Relaxed structures from a DFT study of the aqueous equilibrium [AlF(H2O)5]²⁺ ⇌ [AlF(OH)(H2O)4]⁺ + H⁺

They can include metastable forms and fragments. Learned potentials proposed many of the starting structures.

A dissolved species (1 Al, 1 F, 10 H and 5 O atoms, charge +2, singlet), relaxed in B3LYP-D4 in a continuum of water:
17
pbc="F F F"
Al -0.066 0.323 0.296
F -0.397 1.414 1.589
O -1.921 -0.139 0.151
O 1.803 0.747 0.33
O 0.32 -0.887 -1.164
O 0.252 -1.178 1.489
O -0.312 1.69 -1.058
H -2.529 0.039 0.889
H -2.227 -0.945 -0.299
H 2.204 1.128 1.129
H 2.467 0.18 -0.098
H 0.286 -1.852 -1.048
H 0.05 -0.686 -2.076
H -0.408 -1.887 1.58
H 1.129 -1.598 1.527
H -1.094 1.676 -1.635
H 0.442 1.974 -1.603

A dissolved species with 12 outer waters (1 Al, 1 F, 34 H and 17 O atoms, charge +2, singlet), relaxed in B3LYP-D4 in a continuum of water:
53
pbc="F F F"
Al -0.103 0.912 0.206
F -0.839 2.306 1.058
O -1.83 0.164 -0.058
O 1.617 1.677 0.527
O 0.773 -0.563 -0.652
O 0.081 -0.052 1.881
O -0.252 1.792 -1.506
H -2.448 0.011 0.712
H -1.987 -0.576 -0.703
H 1.63 2.655 0.695
H 2.434 1.427 0.011
H 0.444 -1.487 -0.48
H 1.025 -0.499 -1.613
H -0.43 -0.903 2.052
H 0.989 -0.192 2.191
H -0.707 1.264 -2.216
H 0.601 2.101 -1.914
O 3.777 1.124 -0.916
H 4.646 1.371 -0.566
H 3.866 0.205 -1.284
O -3.382 -0.295 2.055
H -3.167 0.527 2.572
H -4.343 -0.3 1.927
O -1.267 0.155 -3.412
H -1.867 0.412 -4.128
H -1.687 -0.611 -2.953
O -0.322 -2.952 -0.142
H 0.16 -3.792 -0.114
H -0.727 -2.821 0.753
O 3.809 -1.328 -2.095
H 2.963 -1.211 -2.576
H 3.646 -2.057 -1.478
O -2.169 -1.857 -1.787
H -1.546 -2.463 -1.317
H -3.032 -2.297 -1.797
O 1.061 4.261 1.004
H 0.187 3.85 1.162
H 1.329 4.627 1.861
O 2.097 2.317 -2.706
H 2.85 2.08 -2.115
H 2.367 3.094 -3.216
O -1.392 -2.19 2.235
H -2.247 -1.707 2.26
H -1.314 -2.698 3.08
O -1.172 -3.615 4.556
H -0.415 -3.355 5.105
H -1.043 -4.564 4.398
O 1.444 -0.336 -3.274
H 0.503 -0.289 -3.557
H 1.734 0.603 -3.272
O -2.509 2.009 3.149
H -1.99 1.908 3.961
H -1.846 2.16 2.436

A dissolved species (1 Al, 1 F, 9 H and 5 O atoms, charge +1, singlet), relaxed in B3LYP-D4 in a continuum of water:
16
pbc="F F F"
Al -0.015 0.11 -0.127
F 1.099 1.394 -0.508
O -1.2 -1.16 0.242
O -0.397 1.032 1.59
O 1.486 -0.89 0.704
O -1.452 1.149 -0.991
O 0.437 -0.69 -1.885
H -0.876 -2.065 0.327
H -0.735 0.488 2.32
H 0.283 1.617 1.964
H 2.284 -0.39 0.944
H 1.287 -1.477 1.452
H -2.368 0.895 -0.789
H -1.415 2.119 -0.959
H 1.306 -0.494 -2.272
H 0.276 -1.639 -2.014

A dissolved species (1 Al, 1 F, 7 H and 4 O atoms, charge +1, singlet), relaxed in B3LYP-D4 in a continuum of water:
13
pbc="F F F"
Al 0.433 0.193 0.079
F 1.99 -0.431 -0.226
O -0.914 -0.882 -0.673
O -0.016 1.655 0.901
O 0.488 1.174 -1.598
O 0.32 -0.921 1.683
H 0.62 -1.846 1.661
H -0.175 1.624 1.853
H 0.755 0.741 -2.427
H -1.433 -1.541 -0.18
H -0.22 1.803 -1.817
H -1.376 -0.676 -1.503
H -0.472 -0.894 2.247

A dissolved species (1 Al, 1 F, 9 H and 5 O atoms, charge +1, singlet), relaxed in B3LYP-D4 in a continuum of water:
16
pbc="F F F"
Al 0.107 0.015 0.1
F 0.335 1.382 1.156
O -0.087 -1.409 -0.943
O -1.672 0.753 -0.387
O -0.669 -0.964 1.639
O 1.883 -0.652 0.648
O 0.939 1.089 -1.348
H 0.874 2.058 -1.303
H -0.585 -1.298 -1.762
H -1.042 -0.454 2.376
H -2.371 0.129 -0.643
H 2.499 -0.027 1.065
H 0.763 0.837 -2.269
H 2.394 -1.166 0.001
H -1.291 -1.685 1.448
H -2.078 1.393 0.222

A dissolved species with 12 outer waters (1 Al, 1 F, 33 H and 17 O atoms, charge +1, singlet), relaxed in B3LYP-D4 in a continuum of water:
52
pbc="F F F"
Al -0.059 -0.053 0.208
F 0.867 1.327 -0.484
O -1.052 -1.42 0.955
O -0.37 1.119 1.74
O 1.569 -0.75 0.974
O -1.681 0.639 -0.625
O 0.289 -1.049 -1.403
H -0.544 -2.205 1.215
H -0.931 0.746 2.457
H 0.415 1.584 2.15
H 2.372 -0.236 1.249
H 1.561 -1.643 1.396
H -2.385 -0.037 -0.748
H -2.128 1.454 -0.245
H 1.169 -1.043 -1.865
H -0.287 -1.771 -1.772
O 3.487 1.356 -1.125
H 2.535 1.479 -0.918
H 3.472 0.533 -1.657
O -3.109 -1.725 -0.623
H -2.401 -1.755 0.091
H -3.951 -1.943 -0.198
O -1.368 -2.937 -2.333
H -2.158 -2.618 -1.835
H -1.585 -2.812 -3.269
O -2.237 -0.382 3.057
H -2.137 -0.904 3.866
H -1.854 -0.926 2.303
O 1.767 2.381 2.689
H 1.856 2.38 3.654
H 2.536 1.864 2.354
O -2.993 2.709 0.348
H -2.417 3.41 0.691
H -3.43 2.315 1.148
O 1.759 0.809 -4.599
H 1.138 1.343 -4.04
H 1.199 0.387 -5.268
O 0.171 2.275 -2.912
H -0.773 2.089 -3.034
H 0.375 1.933 -2.012
O 3.684 0.794 1.498
H 3.827 1.006 0.537
H 4.52 0.445 1.843
O 2.646 -0.856 -2.667
H 2.375 -0.324 -3.463
H 3.066 -1.659 -3.008
O 1.1 -3.225 1.911
H 1.539 -3.961 1.456
H 1.19 -3.422 2.857
O -4.142 1.484 2.49
H -3.52 0.751 2.721
H -4.973 1.048 2.249
